Relaxed structures from a DFT study of these cases:
- (cyclopentadienyl)tris(dimethylamido)hafnium adsorbed on a full inhibitor layer of benzenethiol (bound by PhSH + OH* → C6H5S* + H2O; 4.2 per nm²) on amorphous HfO2 with 6.7 OH per nm²
- the reaction O-H* + HfCp(NMe2)3 → O-Hf(C5H5)(NMe2)2* + HNMe2 (HfCp(NMe2)3 = (cyclopentadienyl)tris(dimethylamido)hafnium) at a full inhibitor layer of benzenethiol (bound by PhSH + OH* → C6H5S* + H2O; 4.2 per nm²) on amorphous HfO2 with 6.7 OH per nm²
- the reaction [C6H5S]* + HfCp(NMe2)3 → NMe2* + [C6H5S]Hf(C5H5)(NMe2)2 (HfCp(NMe2)3 = (cyclopentadienyl)tris(dimethylamido)hafnium) at a full inhibitor layer of benzenethiol (bound by PhSH + OH* → C6H5S* + H2O; 4.2 per nm²) on amorphous HfO2 with 6.7 OH per nm²
- (cyclopentadienyl)tris(dimethylamido)hafnium adsorbed on a full inhibitor layer of benzenethiol (bound by PhSH + OH* → C6H5S* + H2O; 4.2 per nm²), less one molecule per cell, on amorphous HfO2 with 6.7 OH per nm²
- the reaction O-H* + HfCp(NMe2)3 → O-Hf(C5H5)(NMe2)2* + HNMe2 (HfCp(NMe2)3 = (cyclopentadienyl)tris(dimethylamido)hafnium) at a full inhibitor layer of benzenethiol (bound by PhSH + OH* → C6H5S* + H2O; 4.2 per nm²), less one molecule per cell, on amorphous HfO2 with 6.7 OH per nm²
- the reaction [C6H5S]* + HfCp(NMe2)3 → NMe2* + [C6H5S]Hf(C5H5)(NMe2)2 (HfCp(NMe2)3 = (cyclopentadienyl)tris(dimethylamido)hafnium) at a full inhibitor layer of benzenethiol (bound by PhSH + OH* → C6H5S* + H2O; 4.2 per nm²), less one molecule per cell, on amorphous HfO2 with 6.7 OH per nm²

They can include metastable forms and reference structures, such as a clean host or a free molecule. Learned potentials proposed many of the starting structures, and made any amorphous part.

A slab (C39H50Hf29N2O58S5), relaxed in r2SCAN+rVV10 with the first 49 atoms held:
183
Lattice="11.0452 0 0 -0.3012 10.8186 0 0 0 35" pbc="T T F"
H 3.936 6.808 6
O 4.147 7.473 6.655
H 0.503 1.544 7.021
H 2.618 3.776 7.005
O 1.034 0.885 7.479
O 1.971 3.436 7.627
H 6.892 8.544 7.691
O 1.544 9.102 7.869
O 9.528 8.735 8.066
Hf 3.057 7.979 8.209
H 4.377 10.627 8.22
O 2.018 6.307 8.3
O 4.565 9.685 8.311
O 6.901 8.257 8.61
Hf -0.088 9.996 8.559
O 10.165 4.413 8.75
Hf 2.333 1.742 8.914
O 4.261 1.958 8.916
Hf 1.026 4.792 8.981
H 6.879 6.044 8.958
O 9.872 0.572 9.287
O 6.962 5.309 9.578
O 7.571 2.533 9.751
Hf 8.725 8.243 9.782
O 1.72 0.124 9.932
Hf 5.617 9.168 10.042
O 1.548 3.061 10.13
Hf 8.717 4.309 10.109
O 3.958 7.954 10.117
Hf 5.618 2.347 10.356
O 9.403 6.454 10.389
O 10.53 9.066 10.431
O 5.564 0.263 10.567
Hf 8.797 1.012 10.78
O 7.66 9.826 10.836
O 0.983 5.385 10.872
O 5.046 4.194 10.951
O 6.887 7.56 10.973
O 9.74 2.813 11.216
Hf 6.206 5.764 11.69
O 1.466 8.172 11.661
Hf 0.733 10.249 11.7
Hf -0.152 6.857 11.828
Hf 0.517 3.438 11.92
O 7.726 4.499 11.956
O 4.279 2.079 12.061
O 6.846 1.814 12.203
Hf 3.387 7.977 12.179
O 5.192 9.052 12.168
O 9.986 0.19 12.241
O 1.023 1.505 12.364
O 4.174 6.138 12.36
O 10.269 5.038 12.574
O 2.802 10.171 12.572
Hf 5.136 0.311 12.686
Hf 7.368 8.728 12.736
Hf 4.03 3.949 12.815
O 9.378 8.095 12.788
O 2.057 4.164 13.221
O 6.74 6.887 13.411
O 6.682 10.461 13.542
Hf 7.412 3.187 13.569
O 5.782 4.375 13.607
O 0.436 9.904 13.708
O 0.381 6.858 13.927
Hf 10.778 1.074 13.987
O -0.046 3.159 14.185
O 8.85 1.786 14.277
O 2.964 8.058 14.277
O 4.4 0.157 14.604
Hf 10.258 5.137 14.552
O 3.772 2.862 14.689
Hf 10.154 8.579 14.733
Hf 2.232 10.048 14.725
O 8.252 4.766 14.761
O 7.87 8.667 14.892
O 6.481 1.921 14.954
O 1.531 1.209 15.107
Hf 7.898 0.241 15.172
Hf 1.861 3.306 15.156
Hf 7.487 6.637 15.198
O 9.568 10.488 15.277
Hf 1.904 6.798 15.511
O 9.468 6.808 15.613
O 0.765 5.056 15.784
O 0.879 8.607 15.84
O 3.247 5.255 15.91
Hf 4.828 1.735 15.984
S 5.712 6.653 16.961
S 3.315 10.458 17.07
O 2.244 3.192 17.253
O 4.93 3.199 17.317
S 6.755 0.344 17.458
H 6.893 3.287 17.487
C 8.1 1.509 17.611
C 7.898 2.894 17.562
C 8.983 3.748 17.614
H 8.816 4.822 17.599
H 8.536 7.242 17.638
C 10.274 3.244 17.677
H 0.076 3.909 17.691
C 9.397 1.009 17.767
C 10.475 1.876 17.764
H 2.183 2.421 17.83
Hf 3.725 4.634 17.8
H 0.423 1.465 17.857
H 0.543 10.019 17.908
H 9.25 10.76 17.864
H 10.84 5.926 18.005
S 2.501 7.038 18.066
C 6.486 7.67 18.21
C 7.873 7.804 18.287
C 2.49 10.565 18.621
C 1.132 10.294 18.776
C -0.002 6.291 19.004
H 4.604 8.267 19.066
C 5.683 8.357 19.123
C 8.448 8.637 19.235
C 1.209 6.931 19.262
H 9.527 8.7 19.278
H 5.684 5.754 19.354
H 4.62 0.29 19.587
H 5.661 2.554 19.639
O 4.966 5.148 19.564
C 3.575 0.056 19.734
H 0.116 3.553 19.759
H 9.21 5.573 19.835
C 10.129 6.113 20.032
C 0.576 10.341 20.049
C 6.276 9.157 20.091
C 7.653 9.315 20.148
H 10.563 10.158 20.185
H 7.316 2.559 20.274
S 2.924 3.801 20.322
H 6.336 1.101 20.385
H 7.273 6.422 20.399
C 6.291 2.195 20.458
C 1.459 7.444 20.531
C 0.298 3.105 20.72
H 2.389 7.97 20.717
H 5.641 9.671 20.804
H 8.102 9.951 20.904
C 3.017 0.051 21.001
H 9.302 2.538 20.998
C 1.59 3.093 21.23
C 1.363 10.594 21.16
C 10.381 6.615 21.304
C 10.291 2.562 21.444
C 6.992 6.112 21.393
C 0.518 7.298 21.539
H 8.279 4.336 21.744
Hf 5.048 4.515 21.695
N 5.784 2.607 21.757
H 3.637 0.294 21.857
H 5.474 7.645 21.988
C 7.538 5.033 22.106
H 9.655 6.479 22.095
H 0.917 10.594 22.144
H 2.657 6.062 22.237
C 6.056 6.773 22.237
C 1.812 2.536 22.494
H 0.722 7.71 22.521
H 6.38 0.821 22.682
C 10.5 2.068 22.725
C 6.489 1.91 22.802
H 7.571 2.127 22.795
H 2.819 2.478 22.874
C 0.744 2.073 23.248
C 2.739 5.64 23.239
H 9.675 1.671 23.306
N 3.729 4.599 23.269
C 6.963 5.032 23.402
H 1.735 5.27 23.503
C 6.072 6.116 23.483
H 6.106 2.169 23.789
H 2.983 6.464 23.936
H 0.931 1.667 24.237
H 7.175 4.323 24.187
H 5.463 6.374 24.336
H 4.648 3.28 24.619
C 3.891 4.067 24.593
H 2.951 3.628 24.963
H 4.188 4.84 25.326

A slab (C41H57Hf29N3O58S5), relaxed in r2SCAN+rVV10 with the first 49 atoms held:
193
Lattice="11.0452 0 0 -0.3012 10.8186 0 0 0 35" pbc="T T F"
H 3.936 6.808 6
O 4.147 7.473 6.655
H 0.503 1.544 7.021
H 2.618 3.776 7.005
O 1.034 0.885 7.479
O 1.971 3.436 7.627
H 6.892 8.544 7.691
O 1.544 9.102 7.87
O 9.528 8.735 8.066
Hf 3.057 7.979 8.209
H 4.377 10.627 8.22
O 2.018 6.307 8.3
O 4.565 9.685 8.312
O 6.901 8.257 8.61
Hf -0.088 9.996 8.559
O 10.165 4.413 8.75
Hf 2.333 1.742 8.914
O 4.261 1.958 8.916
Hf 1.026 4.792 8.981
H 6.879 6.044 8.958
O 9.872 0.572 9.287
O 6.962 5.309 9.578
O 7.571 2.533 9.751
Hf 8.725 8.243 9.782
O 1.72 0.124 9.932
Hf 5.617 9.168 10.042
O 1.548 3.061 10.13
Hf 8.717 4.309 10.109
O 3.958 7.954 10.117
Hf 5.618 2.347 10.356
O 9.403 6.454 10.389
O 10.53 9.066 10.431
O 5.564 0.263 10.567
Hf 8.797 1.012 10.78
O 7.66 9.826 10.836
O 0.983 5.385 10.872
O 5.046 4.194 10.951
O 6.887 7.56 10.973
O 9.74 2.813 11.216
Hf 6.206 5.764 11.69
O 1.466 8.172 11.661
Hf 0.733 10.249 11.7
Hf -0.152 6.857 11.828
Hf 0.517 3.438 11.92
O 7.726 4.499 11.956
O 4.279 2.079 12.061
O 6.846 1.814 12.203
Hf 3.387 7.977 12.179
O 5.192 9.052 12.168
O 10 0.194 12.243
O 1.028 1.512 12.359
O 4.174 6.143 12.357
O 10.283 5.041 12.598
O 2.809 10.206 12.599
Hf 5.137 0.303 12.689
Hf 4.007 3.95 12.758
O 9.396 8.123 12.81
Hf 7.368 8.684 12.759
O 2.039 4.137 13.182
O 6.81 6.861 13.444
O 6.671 10.435 13.531
Hf 7.431 3.168 13.575
O 5.774 4.356 13.552
O 0.442 9.921 13.722
O 0.388 6.861 13.919
Hf 10.796 1.084 13.985
O -0.038 3.16 14.222
O 2.943 8.093 14.232
O 8.855 1.773 14.254
O 3.832 2.855 14.578
Hf 10.255 5.149 14.591
O 4.44 0.136 14.666
O 8.285 4.729 14.821
Hf 10.133 8.618 14.757
Hf 2.218 10.107 14.772
H 5.568 5.184 14.853
O 7.879 8.718 14.947
O 6.487 1.886 14.965
O 1.571 1.228 15.083
Hf 1.898 3.384 15.116
Hf 7.901 0.217 15.151
O 9.595 10.547 15.348
Hf 7.51 6.645 15.367
Hf 1.874 6.857 15.408
O 3.142 5.232 15.47
O 9.532 6.839 15.629
O 5.729 5.675 15.715
O 0.735 5.01 15.886
O 0.889 8.648 15.857
Hf 4.737 1.754 15.952
H 8.751 2.424 16.534
O 3.06 3.055 16.937
O 5.588 3.293 17.143
H 6.546 3.417 17.145
Hf 4.309 4.988 17.133
S 3.182 10.682 17.231
S 3.474 7.435 17.355
S 6.939 0.222 17.52
H 0.615 0.513 17.494
C 8.605 2.494 17.608
H 9.8 4.275 17.734
H 2.737 2.726 17.789
H 8.834 8.585 17.833
S 6.969 6.359 17.89
C 7.814 1.563 18.297
C 9.198 3.557 18.283
C 1.123 0.737 18.427
C 2.497 0.513 18.541
H 0.84 8.133 18.478
H 1.793 5.047 18.637
C 8.536 8.407 18.86
C 2.911 7.82 18.982
N 3.826 4.719 19.096
C 7.665 7.355 19.156
C 1.576 8.088 19.275
H 10.401 1.417 19.423
C 0.417 1.235 19.518
C 2.431 4.767 19.486
H 9.653 10.062 19.611
C 3.147 0.793 19.749
C 7.658 1.715 19.681
C 9.026 3.706 19.652
H 4.9 7.616 19.748
H 4.213 0.606 19.829
H 2.08 3.797 19.865
H 5.726 4.321 19.874
C 8.985 9.249 19.864
C 3.864 7.804 19.998
H 7.062 0.989 20.223
C 4.689 4.407 20.205
H 9.49 4.535 20.172
C 8.261 2.776 20.347
H 2.258 5.507 20.278
C 7.295 7.143 20.49
C 1.197 8.279 20.6
C 1.061 1.512 20.718
H 4.401 3.457 20.682
H 6.638 6.316 20.734
C 2.431 1.29 20.828
H 0.155 8.46 20.83
H 4.627 5.184 20.987
C 8.585 9.061 21.183
C 3.473 7.984 21.315
H 8.132 2.881 21.42
C 7.745 7.996 21.49
H 0.504 1.924 21.553
C 2.135 8.209 21.623
H 2.947 1.526 21.752
H 0.725 5.591 21.88
H 8.937 9.73 21.96
H 9.33 5.887 22.081
H 4.218 7.933 22.102
H 7.44 7.819 22.517
H 5.555 4.188 22.678
C 0.189 5.136 22.704
H 1.821 8.324 22.654
C 9.862 5.298 22.821
H 3.709 10.206 22.848
H 6.2 1.612 23.009
H 1.708 0.236 23.234
S 2.657 4.34 23.455
C 5.751 3.699 23.62
C 0.901 4.408 23.665
C 6.098 2.345 23.797
C 9.172 4.723 23.882
C 3.878 10.421 23.91
H 8.101 4.844 23.97
H 4.947 10.553 24.072
C 2.004 0.54 24.245
N 3.442 0.771 24.332
H 1.437 1.449 24.485
H 3.558 9.531 24.472
C 0.205 3.838 24.736
C 9.873 3.992 24.835
Hf 3.813 2.671 24.887
C 5.687 4.306 24.901
H 1.381 10.574 24.944
H 5.43 5.337 25.094
C 6.225 2.101 25.186
H 0.752 3.298 25.501
H 6.466 1.157 25.65
H 9.342 3.545 25.669
C 5.988 3.323 25.869
N 2.87 2.795 26.68
H 3.217 4.871 26.687
H 6.015 3.467 26.939
H 2.402 0.782 27.028
C 2.804 4.09 27.332
C 2.302 1.755 27.509
H 1.765 4.375 27.552
H 1.233 1.936 27.702
H 3.36 4.096 28.281
H 2.8 1.704 28.488

A slab (C26H35Hf28NO58S4), relaxed in r2SCAN+rVV10 with the first 49 atoms held:
152
Lattice="11.0452 0 0 -0.3012 10.8186 0 0 0 35" pbc="T T F"
H 3.936 6.808 6
O 4.147 7.473 6.655
H 0.503 1.544 7.021
H 2.618 3.776 7.005
O 1.034 0.885 7.479
O 1.971 3.436 7.627
H 6.892 8.544 7.691
O 1.544 9.102 7.869
O 9.528 8.735 8.066
Hf 3.057 7.979 8.209
H 4.377 10.627 8.22
O 2.018 6.307 8.3
O 4.565 9.685 8.311
O 6.901 8.257 8.61
Hf -0.088 9.996 8.559
O 10.165 4.413 8.75
Hf 2.333 1.742 8.914
O 4.261 1.958 8.916
Hf 1.026 4.792 8.981
H 6.879 6.044 8.958
O 9.872 0.572 9.287
O 6.962 5.309 9.578
O 7.571 2.533 9.751
Hf 8.725 8.243 9.782
O 1.72 0.124 9.932
Hf 5.617 9.168 10.042
O 1.548 3.061 10.13
Hf 8.717 4.309 10.109
O 3.958 7.954 10.117
Hf 5.618 2.347 10.356
O 9.403 6.454 10.389
O 10.53 9.066 10.431
O 5.564 0.263 10.567
Hf 8.797 1.012 10.78
O 7.66 9.826 10.836
O 0.983 5.385 10.872
O 5.046 4.194 10.951
O 6.887 7.56 10.973
O 9.74 2.813 11.216
Hf 6.206 5.764 11.69
O 1.466 8.172 11.661
Hf 0.733 10.249 11.7
Hf -0.152 6.857 11.828
Hf 0.517 3.438 11.92
O 7.726 4.499 11.956
O 4.279 2.079 12.061
O 6.846 1.814 12.203
Hf 3.387 7.977 12.179
O 5.192 9.052 12.168
O 10 0.195 12.243
O 1.028 1.512 12.358
O 4.173 6.142 12.355
O 10.283 5.042 12.598
O 2.81 10.206 12.597
Hf 5.136 0.302 12.687
Hf 4.006 3.951 12.756
O 9.397 8.123 12.809
Hf 7.368 8.683 12.759
O 2.04 4.141 13.185
O 6.807 6.861 13.443
O 5.773 4.354 13.55
O 6.67 10.436 13.528
Hf 7.431 3.168 13.576
O 0.442 9.921 13.722
O 0.389 6.863 13.923
Hf 10.797 1.085 13.985
O -0.037 3.163 14.222
O 2.938 8.093 14.233
O 8.857 1.776 14.256
O 3.831 2.863 14.581
Hf 10.254 5.15 14.591
O 4.439 0.141 14.664
O 8.284 4.729 14.818
Hf 10.132 8.618 14.757
Hf 2.219 10.108 14.771
H 5.558 5.182 14.855
O 7.88 8.718 14.941
O 6.489 1.887 14.972
Hf 7.903 0.215 15.147
O 1.574 1.232 15.08
Hf 1.897 3.39 15.12
O 9.597 10.547 15.345
Hf 7.505 6.641 15.365
Hf 1.87 6.862 15.417
O 3.14 5.238 15.49
O 9.528 6.839 15.628
O 5.723 5.671 15.716
Hf 4.734 1.758 15.948
O 0.731 5.012 15.888
O 0.889 8.652 15.859
H 8.716 2.433 16.571
O 3.056 3.06 16.943
O 5.582 3.285 17.155
H 6.54 3.41 17.168
Hf 4.31 4.988 17.151
S 3.174 10.692 17.228
H 0.598 0.479 17.421
S 3.476 7.426 17.365
S 6.942 0.172 17.505
C 8.56 2.478 17.645
H 2.735 2.722 17.792
H 9.71 4.283 17.816
H 8.859 8.547 17.846
S 6.961 6.35 17.876
C 7.787 1.514 18.308
C 9.124 3.54 18.347
C 1.077 0.707 18.367
C 2.453 0.515 18.514
H 1.792 5.106 18.677
H 0.909 8.075 18.654
C 8.608 8.317 18.875
C 3.027 7.9 19.003
N 3.821 4.727 19.119
C 7.725 7.273 19.158
H 10.312 1.318 19.328
C 0.332 1.17 19.445
C 1.71 8.143 19.383
C 2.43 4.8 19.517
H 5.082 7.852 19.614
C 3.067 0.798 19.74
C 7.62 1.629 19.693
C 8.938 3.656 19.718
H 9.807 9.897 19.662
H 4.132 0.629 19.849
H 2.059 3.826 19.874
H 5.715 4.286 19.89
C 4.061 8.022 19.931
C 9.13 9.087 19.902
H 7.038 0.88 20.217
C 4.681 4.394 20.226
H 9.364 4.494 20.257
H 2.269 5.532 20.321
C 8.189 2.692 20.384
C 7.405 6.998 20.493
C 0.936 1.432 20.669
H 4.383 3.442 20.693
H 6.727 6.185 20.72
C 1.434 8.468 20.706
C 2.307 1.246 20.811
H 4.648 5.167 21.012
H 0.408 8.64 21.003
C 3.772 8.346 21.249
C 8.788 8.832 21.226
H 0.341 1.788 21.501
H 8.036 2.768 21.455
C 7.931 7.777 21.515
C 2.456 8.56 21.642
H 2.79 1.448 21.76
H 4.584 8.428 21.963
H 9.192 9.448 22.021
H 7.663 7.556 22.543
H 2.227 8.809 22.672

A slab (C35H53Hf29N3O59S4), relaxed in r2SCAN+rVV10 with the first 49 atoms held:
183
Lattice="11.0452 0 0 -0.3012 10.8186 0 0 0 35" pbc="T T F"
H 3.936 6.808 6
O 4.147 7.473 6.655
H 0.503 1.544 7.021
H 2.618 3.776 7.005
O 1.034 0.885 7.479
O 1.971 3.436 7.627
H 6.892 8.544 7.691
O 1.544 9.102 7.869
O 9.528 8.735 8.066
Hf 3.057 7.979 8.209
H 4.377 10.627 8.22
O 2.018 6.307 8.3
O 4.565 9.685 8.311
O 6.901 8.257 8.61
Hf -0.088 9.996 8.559
O 10.165 4.413 8.75
Hf 2.333 1.742 8.914
O 4.261 1.958 8.916
Hf 1.026 4.792 8.981
H 6.879 6.044 8.958
O 9.872 0.572 9.287
O 6.962 5.309 9.578
O 7.571 2.533 9.751
Hf 8.725 8.243 9.782
O 1.72 0.124 9.932
Hf 5.617 9.168 10.042
O 1.548 3.061 10.13
Hf 8.717 4.309 10.109
O 3.958 7.954 10.117
Hf 5.618 2.347 10.356
O 9.403 6.454 10.389
O 10.53 9.066 10.431
O 5.564 0.263 10.567
Hf 8.797 1.012 10.78
O 7.66 9.826 10.836
O 0.983 5.385 10.872
O 5.046 4.194 10.951
O 6.887 7.56 10.973
O 9.74 2.813 11.216
Hf 6.206 5.764 11.69
O 1.466 8.172 11.661
Hf 0.733 10.249 11.7
Hf -0.152 6.857 11.828
Hf 0.517 3.438 11.92
O 7.726 4.499 11.956
O 4.279 2.079 12.061
O 6.846 1.814 12.203
Hf 3.387 7.977 12.179
O 5.192 9.052 12.168
O 9.99 0.192 12.25
O 1.02 1.506 12.357
O 4.178 6.145 12.354
O 10.283 5.045 12.61
O 2.812 10.205 12.591
Hf 5.137 0.305 12.685
Hf 7.38 8.692 12.747
Hf 4.005 3.95 12.762
O 9.41 8.123 12.811
O 2.036 4.115 13.16
O 6.839 6.863 13.429
O 6.675 10.44 13.52
Hf 7.432 3.173 13.582
O 5.774 4.363 13.553
O 0.447 9.915 13.724
O 0.396 6.859 13.929
Hf 10.798 1.081 13.992
O -0.041 3.162 14.225
O 8.858 1.785 14.266
O 2.977 8.103 14.252
O 3.824 2.815 14.562
Hf 10.258 5.151 14.602
O 4.451 0.142 14.661
H 5.52 5.283 14.746
O 8.275 4.743 14.836
Hf 10.151 8.609 14.758
Hf 2.237 10.104 14.758
O 7.889 8.721 14.922
O 6.484 1.897 14.976
Hf 7.901 0.218 15.136
O 1.578 1.227 15.073
Hf 1.897 3.372 15.102
O 3.176 5.203 15.323
O 9.596 10.536 15.341
Hf 7.505 6.678 15.352
Hf 1.9 6.849 15.421
O 5.641 5.806 15.6
O 9.528 6.843 15.647
O 0.762 5.014 15.877
O 0.928 8.631 15.86
Hf 4.728 1.757 15.952
H 8.633 2.409 16.67
O 3.048 3.154 16.936
Hf 4.282 5.121 17.012
O 5.527 3.408 17.057
H 6.486 3.515 17.131
O 3.036 6.859 17.214
S 3.1 10.659 17.232
H 0.178 10.438 17.325
S 6.822 0.112 17.427
C 8.356 2.458 17.72
H 2.751 2.88 17.821
S 6.607 6.635 17.786
H 9.473 4.265 18.023
H 3.011 7.472 17.958
C 0.811 0.232 18.151
C 2.168 0.508 18.313
C 7.537 1.483 18.304
H 8.536 8.752 18.346
H 1.296 5.321 18.442
C 8.832 3.52 18.484
H 9.89 0.509 18.943
C 10.943 0.729 19.071
C 7.338 7.224 19.28
C 8.244 8.288 19.282
C 2.597 1.284 19.393
H 3.655 1.475 19.529
S 4.007 4.679 19.524
C 1.31 5.434 19.52
H 2.22 9.145 19.534
H 4.599 9.54 19.548
H 10.313 6.081 19.599
C 7.223 1.584 19.66
C 8.5 3.623 19.829
H 6.6 0.82 20.111
C 0.319 1.509 20.144
C 2.481 5.179 20.244
C 0.154 5.84 20.178
C 1.67 1.79 20.298
C 7.698 2.65 20.412
H 8.872 4.448 20.42
H 4.604 7.995 20.415
H 6.263 5.806 20.484
C 6.967 6.629 20.489
C 8.754 8.76 20.486
H 9.468 9.576 20.48
C 2.196 8.929 20.612
C 4.563 9.088 20.552
H 2.141 7.84 20.731
H 10.642 1.905 20.846
H 1.275 9.366 21.001
H 2.01 2.407 21.12
H 5.475 9.37 21.086
H 4.922 1.885 21.283
N 3.368 9.473 21.277
H 7.429 2.721 21.46
C 2.445 5.299 21.64
C 0.126 5.953 21.564
C 7.471 7.119 21.686
C 8.357 8.191 21.692
H 10.266 6.27 22.064
H 3.351 5.11 22.204
C 4.919 1.622 22.33
C 1.277 5.668 22.291
H 6.652 0.225 22.541
H 7.161 6.662 22.619
H 8.748 8.571 22.628
H 4.398 7.403 22.794
H -0.243 9.554 22.818
C 5.826 0.759 22.992
H 3.186 2.78 23.088
Hf 3.33 10.362 23.107
H 0.027 1.16 23.204
C 3.997 2.096 23.286
H 1.158 8.611 23.342
H 1.275 5.758 23.372
C 0.558 9.495 23.571
N 1.368 10.704 23.569
C 0.848 1.018 23.924
C 4.324 7.472 23.881
H 1.428 1.939 23.954
H 3.728 6.614 24.234
H 5.336 7.347 24.304
N 3.727 8.725 24.274
C 5.471 0.722 24.366
C 4.34 1.546 24.546
H 0.082 9.333 24.551
H 0.381 0.881 24.912
H 5.969 0.147 25.131
H 3.814 1.712 25.474
C 3.597 8.813 25.711
H 3.129 9.758 26.005
H 2.968 8.001 26.109
H 4.571 8.745 26.225

A slab (C35H53Hf29N3O59S4), relaxed in r2SCAN+rVV10 with the first 49 atoms held:
183
Lattice="11.0452 0 0 -0.3012 10.8186 0 0 0 35" pbc="T T F"
H 3.936 6.808 6
O 4.147 7.473 6.655
H 0.503 1.544 7.021
H 2.618 3.776 7.005
O 1.034 0.885 7.479
O 1.971 3.436 7.627
H 6.892 8.544 7.691
O 1.544 9.102 7.869
O 9.528 8.735 8.066
Hf 3.057 7.979 8.209
H 4.377 10.627 8.22
O 2.018 6.307 8.3
O 4.565 9.685 8.311
O 6.901 8.257 8.61
Hf -0.088 9.996 8.559
O 10.165 4.413 8.75
Hf 2.333 1.742 8.914
O 4.261 1.958 8.916
Hf 1.026 4.792 8.981
H 6.879 6.044 8.958
O 9.872 0.572 9.287
O 6.962 5.309 9.578
O 7.571 2.533 9.751
Hf 8.725 8.243 9.782
O 1.72 0.124 9.932
Hf 5.617 9.168 10.042
O 1.548 3.061 10.13
Hf 8.717 4.309 10.109
O 3.958 7.954 10.117
Hf 5.618 2.347 10.356
O 9.403 6.454 10.389
O 10.53 9.066 10.431
O 5.564 0.263 10.567
Hf 8.797 1.012 10.78
O 7.66 9.826 10.836
O 0.983 5.385 10.872
O 5.046 4.194 10.951
O 6.887 7.56 10.973
O 9.74 2.813 11.216
Hf 6.206 5.764 11.69
O 1.466 8.172 11.661
Hf 0.733 10.249 11.7
Hf -0.152 6.857 11.828
Hf 0.517 3.438 11.92
O 7.726 4.499 11.956
O 4.279 2.079 12.061
O 6.846 1.814 12.203
Hf 3.387 7.977 12.179
O 5.192 9.052 12.168
O 9.99 0.192 12.251
O 1.02 1.507 12.359
O 4.178 6.144 12.356
O 10.283 5.044 12.61
O 2.811 10.205 12.589
Hf 5.137 0.304 12.685
Hf 7.381 8.693 12.746
Hf 4.005 3.949 12.763
O 9.41 8.122 12.809
O 2.036 4.114 13.164
O 6.834 6.864 13.427
O 6.675 10.439 13.521
Hf 7.432 3.173 13.583
O 5.772 4.357 13.558
O 0.447 9.916 13.723
O 0.396 6.86 13.927
Hf 10.797 1.083 13.993
O -0.041 3.163 14.23
O 2.976 8.104 14.25
O 8.858 1.785 14.269
O 3.82 2.813 14.567
Hf 10.258 5.152 14.603
O 4.448 0.142 14.658
O 8.275 4.744 14.836
H 5.516 5.287 14.755
Hf 10.151 8.61 14.756
Hf 2.234 10.104 14.756
O 7.895 8.721 14.916
O 6.486 1.891 14.981
Hf 7.902 0.215 15.138
O 1.576 1.228 15.077
Hf 1.895 3.374 15.107
O 3.174 5.201 15.33
Hf 7.506 6.68 15.348
O 9.599 10.537 15.343
Hf 1.899 6.852 15.419
O 5.64 5.812 15.606
O 9.53 6.845 15.645
Hf 4.731 1.755 15.95
O 0.761 5.017 15.878
O 0.927 8.633 15.86
H 8.68 2.352 16.718
O 3.047 3.164 16.95
O 5.529 3.417 17.041
Hf 4.281 5.124 17.015
H 6.49 3.518 17.11
O 3.043 6.872 17.205
S 3.104 10.65 17.225
S 6.828 0.074 17.427
H 0.16 10.564 17.352
C 8.332 2.434 17.745
H 2.754 2.88 17.832
S 6.621 6.691 17.772
H 3.032 7.499 17.937
H 9.415 4.259 18.057
H 8.841 8.536 18.112
C 0.839 0.329 18.182
C 2.212 0.525 18.331
C 7.481 1.473 18.307
H 1.345 5.346 18.408
C 8.749 3.525 18.501
H 9.946 0.712 19.003
C 11.011 0.874 19.116
C 8.493 8.227 19.093
C 7.43 7.326 19.204
C 2.694 1.269 19.412
H 3.763 1.412 19.527
S 4.052 4.741 19.54
C 1.322 5.379 19.491
H 10.304 5.949 19.541
C 7.077 1.619 19.635
H 4.147 9.725 19.628
C 8.329 3.671 19.818
H 6.423 0.87 20.069
C 0.132 5.698 20.134
H 1.7 9.41 20.079
H 9.94 9.409 20.142
C 0.442 1.619 20.191
C 2.479 5.116 20.235
H 4.378 8.077 20.239
C 9.101 8.728 20.237
C 1.809 1.816 20.333
C 7.497 2.712 20.381
H 8.649 4.525 20.4
C 6.989 6.932 20.47
C 4.312 9.135 20.544
H 6.168 6.228 20.553
H 2.051 7.79 20.713
H 10.795 2.05 20.904
C 1.988 8.853 20.983
H 5.29 9.404 20.951
H 2.195 2.41 21.152
H 7.159 2.814 21.407
H 4.683 1.711 21.494
C 0.055 5.718 21.522
C 8.644 8.358 21.497
N 3.256 9.324 21.517
C 2.389 5.125 21.634
C 7.59 7.458 21.607
H 1.191 8.966 21.719
H 10.17 5.977 22.012
H 3.277 4.908 22.216
C 1.19 5.416 22.267
H 6.694 0.122 22.351
H 9.119 8.758 22.386
C 4.873 1.409 22.513
H 7.227 7.158 22.584
H 4.226 7.093 22.762
C 5.93 0.582 22.963
H 0.078 0.036 23.113
H 1.388 1.214 23.172
H 1.149 5.429 23.352
Hf 3.49 10.068 23.394
C 4.107 1.786 23.64
H 3.239 2.428 23.633
C 0.913 0.407 23.732
C 4.381 7.094 23.841
H 5.409 6.753 24.049
N 1.55 10.166 24.03
H 0.067 8.66 24.122
H 3.706 6.342 24.283
C 5.821 0.458 24.369
N 4.133 8.408 24.388
H 0.471 0.836 24.646
C 0.879 9.09 24.734
C 4.697 1.201 24.788
H 1.58 8.288 24.969
H 6.175 10.697 25.003
H 0.421 9.442 25.672
H 4.337 1.301 25.803
C 4.402 8.441 25.809
H 5.455 8.207 26.037
H 4.176 9.424 26.232
H 3.784 7.705 26.349
